Relaxed crystal structures

Pd17Se15 (Pm-3m), relaxed in LDA:
{"group": "Pm-3m", "cell": {"a": 10.494}, "sites": [["Pd", "1b", 0.5, 0.5, 0.5], ["Pd", "3d", 0.5, 0, 0], ["Pd", "6e", 0.2408, 0, 0], ["Pd", "24m", 0.3523, 0.3523, 0.1509], ["Se", "6f", 0.2607, 0.5, 0.5], ["Se", "12i", 0, 0.2308, 0.2308], ["Se", "12j", 0.5, 0.1687, 0.1687]]}

PdSe (R3m), relaxed in r2SCAN:
{"group": "R3m", "cell": {"a": 10.745, "c": 3.482}, "sites": [["Pd", "9b", 0.9135, 0.0865, 0.475], ["Se", "9b", 0.113, 0.887, -0.0092]]}

Pd5Se4 (I4/m), relaxed in LDA:
{"group": "I4/m", "cell": {"a": 9.019, "c": 3.79}, "sites": [["Pd", "2a", 0, 0, 0], ["Pd", "8h", 0.3047, 0.3588, 0], ["Se", "8h", 0.0402, 0.2747, 0]]}

Pd5Se4 (C2/m), relaxed in r2SCAN:
{"group": "C2/m", "cell": {"a": 12.485, "b": 3.693, "c": 7.213, "beta": 97.6}, "sites": [["Pd", "2a", 0, 0, 0], ["Pd", "4i", 0.2517, 0, 0.7696], ["Pd", "4i", 0.3817, 0, 0.4569], ["Se", "4i", 0.1147, 0, 0.3114], ["Se", "4i", 0.3722, 0, 0.1092]]}

Pd9Se8 (Fm-3m), relaxed in r2SCAN:
{"group": "Fm-3m", "cell": {"a": 11.261}, "sites": [["Pd", "4b", 0.5, 0.5, 0.5], ["Pd", "32f", 0.1259, 0.1259, 0.1259], ["Se", "8c", 0.25, 0.25, 0.25], ["Se", "24e", 0.2633, 0, 0]]}

Pd5Se4 (P2), relaxed in r2SCAN:
{"group": "P2", "cell": {"a": 4.53, "b": 6.367, "c": 6.37, "beta": 90.63}, "sites": [["Pd", "1a", 0, 0.25, 0], ["Pd", "2e", 0.2471, 0.1157, 0.3754], ["Pd", "2e", 0.2509, 0.6289, 0.8683], ["Se", "2e", 0.744, 0, 0.2501], ["Se", "2e", 0.7544, 0.504, 0.7485]]}

Pd5Se4 (P42/m), relaxed in r2SCAN:
{"group": "P4_2/m", "cell": {"a": 6.934, "c": 7.202}, "sites": [["Pd", "2c", 0, 0.5, 0], ["Pd", "2e", 0, 0, 0.25], ["Pd", "2f", 0.5, 0.5, 0.25], ["Pd", "4j", 0.4559, 0.1997, 0], ["Se", "8k", 0.1831, 0.3108, 0.227]]}
